Relaxed point defects in InS (P-3m1)

Each is one defect in a periodic cell, named by the atoms that it adds and removes. Nearby atoms may have rearranged, and its site needn't be the most stable one. Unless it was free, the lattice is the bulk crystal's, which may come from another functional.

One In vacancy (In23S24, charge +1), relaxed in r2SCAN+rVV10:
47
Lattice="7.749 0 -8.1002 -3.8745 6.7109 -8.1002 3.8745 6.7109 8.1002" pbc="T T T"
S 3.87 4.515 -10.771
S 2.005 7.902 -10.785
S 5.855 7.911 -10.648
In 5.806 3.416 -9.601
In 3.897 6.747 -9.557
In 0.121 6.753 -9.602
In 5.803 10.068 -9.32
In 5.747 3.34 -6.806
In 0.014 6.719 -6.829
In 1.884 3.332 -6.739
In 3.829 6.667 -6.733
In 7.746 6.68 -6.72
In 1.883 10.033 -6.689
S 7.713 1.825 -6.451
In 5.762 10.084 -6.529
S -2.293 5.775 -6.44
S 3.847 2.246 -5.576
S 5.803 5.535 -5.579
S 1.862 5.564 -5.563
S -0.082 8.906 -5.577
S 5.894 12.322 -5.569
S 3.795 8.868 -5.504
S 7.775 8.905 -5.529
S 3.947 4.525 -2.667
S 0.001 4.516 -2.646
S 1.963 7.828 -2.629
S 3.903 11.196 -2.626
S 7.798 4.498 -2.468
S 5.91 7.814 -2.515
S 1.827 1.072 -2.241
S 9.932 7.692 -2
S 0 11.47 -2.002
In 2.001 3.468 -1.485
In 1.986 10.052 -1.471
In 5.813 3.373 -1.405
In 0.028 6.728 -1.423
In 3.901 6.721 -1.408
In 5.846 10.095 -1.439
In 7.77 6.685 -1.222
In 0.259 0.146 -0.415
In 1.942 3.378 1.278
In 1.907 10.016 1.327
In 3.806 6.673 1.416
In 7.753 6.606 1.593
S 1.878 5.524 2.601
S 5.713 5.542 2.625
S 3.829 8.946 2.56

One In vacancy (In23S24, charge -1), relaxed in r2SCAN+rVV10:
47
Lattice="7.749 0 -8.1002 -3.8745 6.7109 -8.1002 3.8745 6.7109 8.1002" pbc="T T T"
S 3.845 4.48 -10.775
S 5.827 7.797 -10.77
S 1.957 7.853 -10.771
In 3.876 6.711 -9.565
In 5.757 3.404 -9.507
In 0.073 6.731 -9.503
In 5.796 9.994 -9.505
In 5.767 3.399 -6.753
In 0.06 6.723 -6.75
In 5.792 10.005 -6.752
In 1.938 3.341 -6.724
In 3.876 6.709 -6.733
In 7.757 6.722 -6.721
In 1.922 10.068 -6.723
S 7.747 1.955 -6.226
S -2.176 5.736 -6.217
S 6.058 12.441 -6.227
S 3.865 2.21 -5.555
S -0.018 8.964 -5.55
S 7.776 8.956 -5.553
S 1.953 5.569 -5.526
S 5.824 5.613 -5.524
S 3.847 8.944 -5.526
S -0.028 4.468 -2.611
S 3.903 4.472 -2.633
S 7.771 4.455 -2.614
S 1.928 7.806 -2.631
S 5.794 7.853 -2.631
S 3.883 11.208 -2.609
S 1.696 0.984 -1.953
S 9.924 7.684 -1.957
S 0 11.465 -1.957
In 1.954 3.419 -1.413
In 5.832 3.353 -1.434
In -0.007 6.698 -1.432
In 3.874 6.707 -1.421
In 7.688 6.694 -1.413
In 1.978 10.025 -1.412
In 5.811 10.083 -1.434
In 1.956 3.427 1.341
In 7.676 6.686 1.338
In 1.996 10.018 1.343
In 3.872 6.712 1.413
S 1.922 5.619 2.615
S 5.793 5.569 2.611
S 3.906 8.944 2.618
In 3.878 6.714 8.052

One In vacancy (In23S24, charge -3), relaxed in r2SCAN+rVV10:
47
Lattice="7.749 0 -8.1002 -3.8745 6.7109 -8.1002 3.8745 6.7109 8.1002" pbc="T T T"
S 3.868 4.459 -10.711
S 1.937 7.847 -10.707
S 5.826 7.825 -10.707
In 3.876 6.707 -9.58
In 5.802 3.314 -9.505
In -0.025 6.745 -9.503
In 5.862 10.075 -9.505
In 3.876 6.71 -6.786
In 1.951 3.342 -6.732
In 5.893 3.304 -6.713
In -0.09 6.659 -6.708
In 7.749 6.735 -6.736
In 1.913 10.059 -6.734
In 5.81 10.166 -6.711
S 3.878 2.239 -5.577
S 7.74 2.203 -5.589
S -1.956 5.613 -5.565
S 1.964 5.593 -5.599
S 5.801 5.613 -5.598
S -0.004 8.938 -5.578
S 3.858 8.926 -5.599
S 7.746 8.957 -5.58
S 5.837 12.311 -5.579
S 0.013 4.459 -2.569
S 3.88 4.483 -2.574
S 7.763 4.489 -2.566
S 1.948 7.818 -2.57
S 5.803 7.832 -2.574
S 3.855 11.182 -2.561
S 1.917 1.104 -2.518
S 9.713 7.808 -2.503
S 0.002 11.215 -2.521
In 1.948 3.304 -1.384
In 5.831 3.365 -1.425
In -0.002 6.694 -1.427
In 3.88 6.709 -1.395
In 7.784 6.741 -1.378
In 1.885 10.083 -1.381
In 5.802 10.079 -1.424
In 1.848 3.305 1.409
In 3.869 6.709 1.393
In 7.831 6.658 1.414
In 1.941 10.174 1.414
S 1.925 5.608 2.533
S 5.796 5.579 2.536
S 3.89 8.942 2.536
In 3.885 6.707 7.455

One In vacancy (In23S24, charge -2, atomic moments summing to 0.7 μB), relaxed in r2SCAN+rVV10:
47
Lattice="7.749 0 -8.1002 -3.8745 6.7109 -8.1002 3.8745 6.7109 8.1002" pbc="T T T"
S 3.836 4.483 -10.758
S 5.826 7.789 -10.757
S 1.968 7.858 -10.754
In 3.878 6.71 -9.567
In 5.754 3.368 -9.518
In 0.046 6.753 -9.514
In 5.832 10.008 -9.517
In 1.95 3.336 -6.725
In 5.807 3.385 -6.748
In 0.028 6.699 -6.742
In 3.873 6.711 -6.747
In 7.758 6.732 -6.726
In 5.785 10.048 -6.745
In 1.911 10.063 -6.724
S 7.744 2.039 -6.009
S -2.103 5.695 -6.003
S 5.985 12.401 -6.018
S 3.875 2.218 -5.563
S -0.019 8.957 -5.56
S 7.764 8.958 -5.563
S 1.963 5.57 -5.543
S 5.817 5.625 -5.546
S 3.842 8.937 -5.544
S -0.015 4.46 -2.59
S 3.911 4.487 -2.615
S 7.771 4.466 -2.591
S 1.934 7.793 -2.613
S 5.785 7.853 -2.616
S 3.875 11.203 -2.589
S 1.779 1.025 -2.173
S 9.844 7.733 -2.178
S 0.001 11.369 -2.18
In 1.97 3.37 -1.414
In 5.839 3.36 -1.432
In -0.007 6.687 -1.433
In 3.878 6.71 -1.408
In 7.72 6.726 -1.412
In 1.937 10.035 -1.413
In 5.8 10.084 -1.431
In 1.919 3.404 1.358
In 3.872 6.709 1.412
In 7.708 6.671 1.358
In 1.988 10.057 1.359
S 1.923 5.624 2.596
S 5.786 5.567 2.596
S 3.908 8.94 2.596
In 3.874 6.71 8.024

One S vacancy (In24S23, charge +2), relaxed in r2SCAN+rVV10:
47
Lattice="7.749 0 -8.1002 -3.8745 6.7109 -8.1002 3.8745 6.7109 8.1002" pbc="T T T"
In 3.865 6.395 -14.996
S 3.833 4.503 -10.652
S 5.787 7.84 -10.643
S 1.952 7.852 -10.647
In 5.816 3.344 -9.7
In 0.036 6.7 -9.485
In 3.869 6.733 -9.446
In 5.793 10.055 -9.435
In 5.531 3.522 -6.907
In 1.892 3.375 -6.665
In -0.012 6.719 -6.695
In 7.746 6.696 -6.69
In 3.839 6.747 -6.645
In 5.798 10.021 -6.634
In 1.979 10.081 -6.643
S 3.91 2.261 -5.523
S 5.811 5.548 -5.512
S -1.977 5.611 -5.524
S 1.908 5.608 -5.489
S 7.754 8.916 -5.484
S -0.042 8.967 -5.51
S 5.844 12.33 -5.506
S 3.869 8.95 -5.426
S 1.982 1.103 -2.63
S -0.012 4.528 -2.632
S 9.643 7.795 -2.63
S 3.913 4.497 -2.545
S 7.755 4.451 -2.545
S 1.94 7.834 -2.542
S 5.805 7.833 -2.55
S -0.007 11.143 -2.533
S 3.873 11.18 -2.545
In 1.918 3.358 -1.595
In 3.875 6.734 -1.361
In 7.716 6.686 -1.384
In -0.009 6.751 -1.38
In 1.955 10.058 -1.358
In 5.795 10.057 -1.365
In 5.829 3.354 -1.343
In 2.217 3.514 1.2
In 3.912 6.742 1.437
In 7.761 6.718 1.405
In 1.948 10.016 1.44
S 1.942 5.551 2.581
S 5.839 5.614 2.614
S 3.879 8.947 2.656
In 3.88 6.731 6.511

One S vacancy (In24S23, charge -2), relaxed in r2SCAN+rVV10:
47
Lattice="7.749 0 -8.1002 -3.8745 6.7109 -8.1002 3.8745 6.7109 8.1002" pbc="T T T"
In 4.174 6.945 -14.693
S 3.827 4.482 -10.751
S 5.775 7.831 -10.69
S 1.915 7.852 -10.689
In -0.048 6.729 -9.509
In 3.839 6.685 -9.54
In 5.829 10.083 -9.534
In 5.736 3.37 -9.397
In 3.872 6.796 -6.756
In 2.06 3.364 -6.695
In 0.011 6.735 -6.708
In 7.756 6.698 -6.698
In 1.842 10.09 -6.696
In 5.879 10.182 -6.736
In 6.169 3.493 -6.548
S 4.04 2.307 -5.562
S 1.983 5.626 -5.568
S -0.112 8.971 -5.592
S 7.784 8.978 -5.589
S 3.874 9.061 -5.615
S 5.955 12.42 -5.588
S -1.79 5.45 -5.525
S 5.748 5.799 -5.487
S -0.007 11.138 -2.686
S 1.904 1.089 -2.589
S -0.039 4.446 -2.571
S 7.707 4.455 -2.566
S 1.92 7.784 -2.577
S 9.696 7.836 -2.583
S 3.868 11.178 -2.561
S 3.76 4.421 -2.496
S 5.782 7.827 -2.52
In 1.898 10.047 -1.453
In 5.748 3.359 -1.379
In -0.037 6.657 -1.407
In 3.839 6.67 -1.365
In 7.781 6.726 -1.418
In 5.826 10.089 -1.386
In 1.808 3.273 -1.231
In 2.008 10.021 1.334
In 3.839 6.622 1.423
In 7.855 6.782 1.378
In 1.295 2.975 1.55
S 1.892 5.477 2.515
S 5.88 5.63 2.527
S 3.955 8.894 2.503
In 3.854 6.625 6.772

One S vacancy (In24S23, charge -4), relaxed in r2SCAN+rVV10:
47
Lattice="7.749 0 -8.1002 -3.8745 6.7109 -8.1002 3.8745 6.7109 8.1002" pbc="T T T"
In 3.807 7.143 -14.479
S 5.788 7.799 -10.768
S 1.945 7.775 -10.737
S 4.094 4.35 -10.415
In 5.882 10.058 -9.617
In -0.048 6.723 -9.533
In 3.889 6.666 -9.528
In 6.104 3.208 -8.824
In 1.745 10.085 -6.877
In 3.806 6.757 -6.76
In 7.682 6.766 -6.805
In 5.748 10.101 -6.83
In 1.898 3.345 -6.697
In -0.094 6.729 -6.737
S 3.743 9.041 -5.708
In 6.379 3.103 -5.621
S 1.88 5.615 -5.589
S 5.748 5.842 -5.589
S -0.043 8.948 -5.604
S 7.692 9.026 -5.647
S 5.685 12.201 -5.558
S 3.693 2.17 -5.515
S -1.936 5.561 -5.528
S 4.009 4.514 -2.889
S 0.019 11.119 -2.765
S 1.96 7.817 -2.655
S 7.798 4.496 -2.636
S 5.892 7.879 -2.59
S 3.922 11.167 -2.582
S 1.909 1.108 -2.542
S 0.048 4.38 -2.456
S 9.812 7.845 -2.398
In 5.793 3.368 -1.559
In 3.931 6.654 -1.564
In 0.012 6.65 -1.494
In 1.912 10.073 -1.496
In 7.846 6.743 -1.394
In 5.878 10.082 -1.365
In 2.174 3.408 -1.296
In 3.784 6.732 1.227
In 1.86 10.157 1.298
In 7.709 6.722 1.395
In 1.491 3.224 1.526
S 5.678 5.578 2.414
S 1.9 5.737 2.45
S 3.769 8.954 2.443
In 3.956 6.547 6.941

One S vacancy (In24S23, charge +1, atomic moments summing to 0.5 μB), relaxed in r2SCAN+rVV10:
47
Lattice="7.749 0 -8.1002 -3.8745 6.7109 -8.1002 3.8745 6.7109 8.1002" pbc="T T T"
In 3.878 6.911 -14.841
S 1.967 7.839 -10.669
S 5.789 7.85 -10.661
S 3.863 4.488 -10.638
In 5.83 3.343 -9.605
In 0.047 6.697 -9.498
In 3.88 6.726 -9.451
In 5.788 10.061 -9.444
In 5.959 3.283 -6.769
In 1.964 3.357 -6.673
In 0.011 6.713 -6.703
In 3.881 6.698 -6.658
In 7.743 6.712 -6.698
In 1.907 10.066 -6.672
In 5.819 10.087 -6.652
S 3.978 2.241 -5.575
S 5.845 5.505 -5.552
S -1.99 5.665 -5.579
S -0.112 8.964 -5.57
S 5.872 12.39 -5.566
S 1.93 5.593 -5.497
S 7.754 8.941 -5.503
S 3.86 8.958 -5.496
S 1.978 1.11 -2.598
S 7.746 4.442 -2.569
S -0.013 4.521 -2.622
S 5.794 7.827 -2.563
S 9.655 7.803 -2.613
S 1.931 7.852 -2.561
S 3.89 11.175 -2.563
S 3.883 4.478 -2.534
S -0.006 11.178 -2.505
In 1.904 3.361 -1.493
In 5.82 3.344 -1.362
In 3.857 6.728 -1.377
In 7.716 6.681 -1.405
In -0.012 6.751 -1.395
In 1.964 10.072 -1.365
In 5.81 10.051 -1.369
In 1.755 3.257 1.351
In 3.858 6.69 1.417
In 7.746 6.703 1.389
In 1.936 10.074 1.429
S 1.898 5.499 2.531
S 5.812 5.598 2.586
S 3.886 8.934 2.599
In 3.88 6.749 6.61

One S vacancy (In24S23, charge -3, atomic moments summing to 0.6 μB), relaxed in r2SCAN+rVV10:
47
Lattice="7.749 0 -8.1002 -3.8745 6.7109 -8.1002 3.8745 6.7109 8.1002" pbc="T T T"
In 4.006 7.095 -14.615
S 3.835 4.482 -10.771
S 5.785 7.821 -10.708
S 1.92 7.853 -10.704
In 3.845 6.675 -9.556
In 5.839 10.08 -9.559
In -0.065 6.74 -9.536
In 5.743 3.375 -9.328
In 3.887 6.736 -6.765
In 5.86 10.143 -6.761
In 2.015 3.367 -6.725
In -0.017 6.742 -6.733
In 7.749 6.673 -6.709
In 1.901 10.078 -6.721
In 6.221 3.275 -6.443
S -1.854 5.508 -5.567
S 1.956 5.617 -5.597
S 0.032 8.944 -5.561
S 3.897 8.999 -5.626
S 7.763 8.962 -5.611
S 5.867 12.323 -5.563
S 3.91 2.278 -5.542
S 5.759 5.726 -5.521
S -0.009 11.128 -2.72
S 1.886 1.109 -2.584
S -0.028 4.432 -2.562
S 7.724 4.472 -2.579
S 1.932 7.785 -2.571
S 9.705 7.853 -2.573
S 3.86 11.178 -2.576
S 3.791 4.439 -2.534
S 5.798 7.828 -2.542
In 1.884 10.059 -1.46
In 5.761 3.371 -1.406
In -0.029 6.641 -1.417
In 3.862 6.671 -1.381
In 7.805 6.746 -1.412
In 5.834 10.092 -1.416
In 1.84 3.293 -1.181
In 1.964 10.066 1.332
In 3.86 6.686 1.405
In 7.845 6.773 1.389
In 1.437 3.052 1.689
S 1.944 5.61 2.543
S 5.862 5.619 2.506
S 3.916 8.952 2.498
In 3.851 6.616 6.822

One interstitial In atom (In25S24, charge +1), relaxed in r2SCAN+rVV10:
49
Lattice="7.749 0 -8.1002 -3.8745 6.7109 -8.1002 3.8745 6.7109 8.1002" pbc="T T T"
In 3.852 6.692 -15.329
In 3.924 6.696 -12.156
S 5.806 7.764 -10.357
S 2.032 7.873 -10.368
S 3.812 4.545 -10.337
In 5.85 3.313 -9.481
In -0.035 6.704 -9.499
In 5.848 10.131 -9.474
In 3.881 6.738 -8.983
In 5.776 3.393 -6.723
In 0.063 6.721 -6.739
In 5.782 10.02 -6.716
In 1.886 3.329 -6.607
In 7.774 6.662 -6.595
In 1.959 10.109 -6.592
In 3.874 6.707 -6.247
S 7.812 2.162 -5.858
S -2.01 5.542 -5.901
S 5.832 12.381 -5.815
S 3.893 2.231 -5.535
S -0.007 8.922 -5.526
S 7.731 8.956 -5.532
S 1.837 5.54 -5.386
S 5.889 5.519 -5.363
S 3.891 9.045 -5.354
S 9.61 7.904 -2.75
S -0.013 11.086 -2.752
S 2.04 1.166 -2.725
S -0.019 4.474 -2.572
S 3.956 4.488 -2.607
S 7.774 4.465 -2.575
S 1.922 7.744 -2.617
S 5.765 7.878 -2.605
S 3.891 11.202 -2.59
In 1.989 3.374 -1.5
In 7.735 6.755 -1.506
In 1.923 10.015 -1.529
In 3.879 6.705 -1.402
In 5.846 3.482 -1.275
In 0.097 6.641 -1.274
In 5.701 10.018 -1.281
In 2.048 3.394 1.276
In 7.666 6.77 1.275
In 1.91 9.916 1.251
In 3.874 6.705 1.397
S 1.99 5.532 2.604
S 5.832 5.665 2.605
S 3.795 8.923 2.6
In 3.875 6.715 6.237

One interstitial In atom (In25S24, charge +3), relaxed in r2SCAN+rVV10:
49
Lattice="7.749 0 -8.1002 -3.8745 6.7109 -8.1002 3.8745 6.7109 8.1002" pbc="T T T"
In 3.867 6.705 -15.425
In 3.891 6.705 -12.156
S 5.674 7.727 -10.451
S 2.106 7.75 -10.457
S 3.867 4.654 -10.444
In 5.89 3.326 -9.509
In -0.05 6.655 -9.513
In 5.799 10.14 -9.507
In 3.88 6.718 -8.886
In 5.739 3.378 -6.702
In 0.059 6.763 -6.703
In 5.831 9.99 -6.701
In 1.983 10.086 -6.651
In 1.909 3.374 -6.642
In 7.751 6.667 -6.641
In 3.878 6.713 -6.142
S 7.766 2.053 -5.765
S -2.099 5.666 -5.764
S 5.96 12.401 -5.754
S 3.872 2.247 -5.503
S 0.025 8.95 -5.514
S 7.738 8.93 -5.501
S 5.912 5.501 -5.357
S 1.813 5.553 -5.362
S 3.908 9.079 -5.355
S 9.594 7.916 -2.755
S -0.028 11.048 -2.755
S 2.067 1.154 -2.748
S 0.007 4.458 -2.607
S 3.926 4.466 -2.579
S 7.768 4.491 -2.606
S 1.912 7.789 -2.578
S 5.793 7.871 -2.578
S 3.859 11.177 -2.597
In 1.971 3.334 -1.469
In 7.756 6.754 -1.466
In 1.899 10.045 -1.461
In 5.864 3.441 -1.357
In 3.878 6.707 -1.396
In 0.061 6.626 -1.344
In 5.724 10.057 -1.345
In 2.033 3.359 1.336
In 7.698 6.788 1.338
In 1.895 9.969 1.344
In 3.878 6.707 1.391
S 1.962 5.545 2.572
S 5.844 5.629 2.572
S 3.832 8.949 2.572
In 3.877 6.704 6.132

One interstitial In atom (In25S24, charge -1), relaxed in r2SCAN+rVV10:
49
Lattice="7.749 0 -8.1002 -3.8745 6.7109 -8.1002 3.8745 6.7109 8.1002" pbc="T T T"
In 3.808 6.584 -14.938
In 5.379 8.339 -11.931
S 2.682 8.22 -11.335
S 3.705 4.477 -10.799
In 5.73 3.501 -9.69
In 0.122 6.5 -9.544
In 2.949 6.566 -9.487
S 5.764 7.776 -9.257
In 5.938 10.324 -9.171
In 2.032 9.989 -7.004
In 5.619 3.492 -6.939
In 1.857 3.399 -6.771
In -0.231 6.536 -6.78
In 3.832 6.682 -6.842
In 7.841 6.603 -6.55
In 5.805 10.144 -6.434
S 7.735 2.334 -6.201
S 0.055 8.934 -5.856
S 3.833 2.294 -5.628
S 1.817 5.578 -5.567
S 5.774 5.58 -5.565
S 3.812 8.905 -5.588
S -2.154 5.572 -5.352
S 7.735 8.866 -5.418
S 5.773 12.449 -5.404
S 4.009 4.497 -2.768
S 2.091 1.039 -2.675
S 0.005 4.535 -2.678
S 8.03 4.612 -2.578
S 1.923 7.769 -2.566
S 5.867 7.762 -2.609
S 9.799 7.892 -2.606
S 3.741 10.966 -2.644
S 0.041 11.093 -2.584
In 6.024 3.344 -1.7
In 2.046 3.353 -1.702
In 3.918 6.653 -1.473
In 5.738 9.997 -1.463
In 7.874 6.81 -1.405
In 1.904 9.98 -1.311
In 0.223 6.57 -1.196
In 2.087 3.46 1.053
In 3.876 6.671 1.324
In 7.764 6.746 1.369
In 1.866 10.047 1.494
S 5.838 5.493 2.381
S 3.865 8.891 2.532
S 2.08 5.454 2.611
In 4.01 6.679 6.586

One interstitial In atom (In25S24, charge -3), loosely relaxed in r2SCAN+rVV10:
49
Lattice="7.749 0 -8.1002 -3.8745 6.7109 -8.1002 3.8745 6.7109 8.1002" pbc="T T T"
In 3.883 6.363 -14.921
In 5.557 6.715 -12.671
S 2.108 7.972 -10.939
S 3.535 4.684 -10.841
S 5.879 7.853 -10.312
In 5.729 3.546 -10.12
In 0.126 6.83 -9.634
In 3.691 6.75 -9.44
In 5.905 10.272 -9.392
In 5.674 3.449 -7.273
In 1.812 3.347 -6.79
In -0.216 6.572 -6.806
In 1.887 10.072 -6.816
In 3.8 6.715 -6.692
In 5.787 10.126 -6.608
In 7.819 6.908 -6.503
S 7.538 2.272 -6.064
S 5.818 5.566 -5.774
S 3.849 2.325 -5.75
S 1.901 5.572 -5.618
S 0.07 8.933 -5.576
S 3.8 8.967 -5.596
S 5.55 12.394 -5.602
S 7.651 9.085 -5.317
S -1.003 4.535 -4.081
S 1.983 1.149 -2.811
S 4.025 4.466 -2.821
S 1.978 7.85 -2.75
S 9.676 7.833 -2.806
S 5.779 7.876 -2.659
S 7.852 4.53 -2.611
S 0.045 11.2 -2.579
S 3.741 11.234 -2.622
In 3.845 6.656 -1.596
In 5.902 3.382 -1.516
In 7.78 6.829 -1.534
In 5.655 10.136 -1.465
In 2.378 3.191 -1.415
In 1.943 10.065 -1.194
S 0.301 4.566 -1.146
In 0.309 7.049 -1.12
In 3.772 6.628 1.169
In 7.643 6.812 1.228
In 1.956 3.25 1.311
In 1.753 10.65 1.693
S 3.753 8.827 2.254
S 5.745 5.629 2.378
S 1.956 5.498 2.5
In 3.917 6.832 6.594

One interstitial In atom (In25S24, charge +2, atomic moments summing to 0.7 μB), relaxed in r2SCAN+rVV10:
49
Lattice="7.749 0 -8.1002 -3.8745 6.7109 -8.1002 3.8745 6.7109 8.1002" pbc="T T T"
In 3.865 6.698 -15.387
In 3.885 6.706 -12.156
S 3.845 4.602 -10.394
S 5.733 7.741 -10.409
S 2.068 7.81 -10.397
In 5.871 3.322 -9.495
In -0.043 6.677 -9.497
In 5.824 10.127 -9.493
In 3.886 6.723 -8.924
In 5.761 3.381 -6.715
In 0.053 6.74 -6.715
In 5.807 10.002 -6.713
In 1.896 3.352 -6.626
In 7.76 6.665 -6.622
In 1.969 10.098 -6.624
In 3.878 6.71 -6.185
S 7.79 2.105 -5.814
S -2.061 5.608 -5.82
S 5.898 12.387 -5.797
S 3.884 2.24 -5.523
S 0.007 8.936 -5.52
S 7.735 8.943 -5.519
S 1.823 5.548 -5.373
S 5.903 5.505 -5.36
S 3.899 9.065 -5.355
S 9.603 7.911 -2.752
S -0.02 11.064 -2.755
S 2.06 1.158 -2.737
S -0.004 4.468 -2.588
S 3.942 4.478 -2.59
S 7.773 4.475 -2.591
S 1.916 7.768 -2.591
S 5.78 7.879 -2.591
S 3.875 11.19 -2.587
In 1.981 3.352 -1.483
In 7.745 6.753 -1.488
In 1.91 10.031 -1.488
In 3.881 6.708 -1.399
In 5.856 3.461 -1.314
In 0.071 6.637 -1.312
In 5.72 10.043 -1.314
In 2.038 3.374 1.306
In 7.687 6.781 1.303
In 1.901 9.954 1.303
In 3.876 6.706 1.391
S 1.975 5.539 2.583
S 5.841 5.649 2.582
S 3.812 8.936 2.582
In 3.879 6.708 6.176

One interstitial In atom (In25S24, charge -2, atomic moments summing to 0.6 μB), loosely relaxed in r2SCAN+rVV10:
49
Lattice="7.749 0 -8.1002 -3.8745 6.7109 -8.1002 3.8745 6.7109 8.1002" pbc="T T T"
In 3.799 6.643 -14.904
In 5.409 6.41 -12.662
S 2.039 7.946 -10.891
S 3.594 4.712 -10.828
S 5.821 7.861 -10.472
In 5.738 3.518 -10.044
In 0.088 6.817 -9.577
In 3.702 6.789 -9.422
In 5.852 10.243 -9.447
In 5.67 3.478 -7.202
In 1.9 3.359 -6.803
In -0.204 6.528 -6.753
In 1.871 10.022 -6.801
In 3.81 6.745 -6.672
In 5.811 10.12 -6.653
In 7.814 6.93 -6.561
S 7.566 2.385 -5.944
S 3.879 2.301 -5.708
S 5.826 5.61 -5.746
S 1.928 5.564 -5.597
S 3.83 8.994 -5.578
S 5.589 12.394 -5.64
S 0.038 8.885 -5.541
S 7.729 9.14 -5.385
S -0.953 4.438 -4.066
S 1.96 1.155 -2.76
S 3.984 4.467 -2.838
S 1.956 7.885 -2.772
S 9.682 7.81 -2.75
S 5.787 7.897 -2.699
S 7.806 4.531 -2.625
S 0.019 11.214 -2.596
S 3.758 11.242 -2.621
In 3.838 6.674 -1.646
In 5.854 3.39 -1.511
In 7.739 6.815 -1.525
In 5.68 10.134 -1.484
In 2.344 3.226 -1.398
In 1.923 10.077 -1.275
In 0.218 7.09 -1.197
S 0.267 4.603 -1.082
In 3.804 6.597 1.116
In 7.615 6.797 1.24
In 1.994 3.297 1.34
In 1.978 10.498 1.617
S 3.869 8.781 2.251
S 5.735 5.586 2.384
S 1.964 5.561 2.483
In 3.916 6.801 6.594

One interstitial In atom (In25S24, charge -4, atomic moments summing to 0.5 μB), relaxed in r2SCAN+rVV10:
49
Lattice="7.749 0 -8.1002 -3.8745 6.7109 -8.1002 3.8745 6.7109 8.1002" pbc="T T T"
In 3.937 6.406 -14.917
In 5.54 6.79 -12.597
S 2.109 7.966 -10.941
S 3.534 4.677 -10.831
S 5.892 7.889 -10.192
In 5.747 3.551 -10.12
In 0.118 6.837 -9.616
In 3.69 6.753 -9.435
In 5.915 10.351 -9.386
In 5.682 3.415 -7.284
In 1.802 3.327 -6.812
In -0.279 6.57 -6.794
In 1.881 10.051 -6.831
In 3.775 6.686 -6.696
In 5.794 10.141 -6.623
In 7.82 6.896 -6.493
S 7.537 2.306 -6.014
S 3.846 2.3 -5.781
S 5.796 5.543 -5.793
S 1.874 5.539 -5.636
S 3.806 8.957 -5.624
S 5.57 12.405 -5.604
S 0.076 8.934 -5.549
S 7.646 9.091 -5.329
S -0.998 4.592 -4.045
S 1.975 7.755 -2.871
S 9.652 7.858 -2.88
S 1.976 1.154 -2.796
S 4.018 4.453 -2.803
S 7.85 4.533 -2.657
S 5.778 7.873 -2.675
S 0.06 11.226 -2.598
S 3.707 11.232 -2.601
In 3.831 6.668 -1.62
In 7.796 6.83 -1.566
In 5.916 3.386 -1.526
In 5.635 10.132 -1.482
In 2.38 3.178 -1.383
In 1.908 9.969 -1.203
S 0.318 4.574 -1.095
In 0.372 7.086 -1.1
In 3.767 6.627 1.152
In 7.66 6.777 1.199
In 1.961 3.246 1.34
In 1.798 10.665 1.708
S 3.779 8.798 2.282
S 5.75 5.611 2.354
S 1.976 5.497 2.518
In 3.865 6.858 6.59

One interstitial S atom (In24S25, charge +2), relaxed in r2SCAN+rVV10:
49
Lattice="7.749 0 -8.1002 -3.8745 6.7109 -8.1002 3.8745 6.7109 8.1002" pbc="T T T"
In 4.053 6.705 -14.072
S 5.784 7.846 -10.651
S 3.846 4.492 -10.619
S 1.949 7.858 -10.569
In -0.19 6.753 -10.156
In 5.856 3.451 -9.488
In 5.769 10.09 -9.493
In 3.899 6.696 -9.414
S -1.864 6.729 -8.099
In 1.882 3.306 -6.72
In 5.795 3.414 -6.724
In 7.732 6.703 -6.667
In 3.902 6.753 -6.652
In 5.826 10.004 -6.711
In 1.97 10.083 -6.705
In -0.212 6.696 -6.018
S 3.892 2.266 -5.582
S 1.917 5.577 -5.589
S 5.785 12.308 -5.626
S 7.786 2.371 -5.515
S 5.802 5.596 -5.478
S 7.706 8.917 -5.458
S 3.867 8.975 -5.493
S -0.02 9.065 -5.478
S -1.958 5.303 -4.962
S 1.964 1.44 -3.142
S 3.92 4.541 -2.654
S 7.752 4.486 -2.608
S 0.022 4.555 -2.57
S 5.824 7.865 -2.622
S 0.016 11.115 -2.606
S 3.841 11.095 -2.619
S 1.918 7.886 -2.541
S 9.7 7.883 -2.5
In 1.989 3.436 -1.504
In 5.794 3.451 -1.39
In 7.713 6.704 -1.437
In 0.001 6.771 -1.351
In 3.887 6.756 -1.448
In 5.812 10.054 -1.385
In 1.929 10.097 -1.292
In 1.967 3.366 1.272
In 3.872 6.695 1.336
In 7.711 6.768 1.324
In 1.883 10.026 1.484
S 1.954 5.577 2.523
S 5.826 5.616 2.551
S 3.843 8.906 2.56
In 4.088 6.774 5.989

One interstitial S atom (In24S25, charge +4), loosely relaxed in r2SCAN+rVV10:
49
Lattice="7.749 0 -8.1002 -3.8745 6.7109 -8.1002 3.8745 6.7109 8.1002" pbc="T T T"
In 3.975 6.773 -14.088
S 3.888 4.488 -10.672
S 5.808 7.832 -10.659
S 1.984 7.834 -10.597
In -0.141 6.756 -10.209
In 5.79 3.379 -9.452
In 3.929 6.663 -9.419
In 5.756 10.05 -9.428
S -1.976 7.783 -8.082
In 1.886 3.291 -6.806
In 5.747 3.454 -6.698
In 7.659 6.717 -6.665
In 3.921 6.773 -6.656
In 5.841 9.986 -6.662
In 2.062 10.074 -6.704
In -0.123 6.749 -6.014
S 3.858 2.273 -5.586
S 1.942 5.549 -5.635
S 5.767 12.309 -5.63
S 5.783 5.604 -5.43
S 7.747 8.911 -5.435
S 3.897 8.959 -5.433
S 0.177 9.043 -5.262
S 7.56 2.355 -5.221
S -1.948 5.366 -5.203
S 1.931 1.116 -3.409
S 5.818 7.828 -2.687
S 3.956 4.473 -2.585
S 7.77 4.465 -2.579
S 1.918 7.834 -2.57
S 9.661 7.893 -2.577
S 3.833 11.103 -2.582
S -0.031 4.511 -2.512
S -0.013 11.147 -2.515
In 1.959 3.208 -2.099
In 7.703 6.705 -1.457
In 3.897 6.765 -1.464
In 5.852 10.023 -1.46
In 5.862 3.373 -1.358
In 0.011 6.778 -1.328
In 1.917 10.032 -1.344
In 3.959 6.698 1.289
In 7.723 6.783 1.296
In 1.879 9.964 1.413
In 1.927 3.231 2.076
S 1.969 5.619 2.443
S 5.853 5.587 2.518
S 3.852 8.91 2.514
In 4.008 6.806 6.057
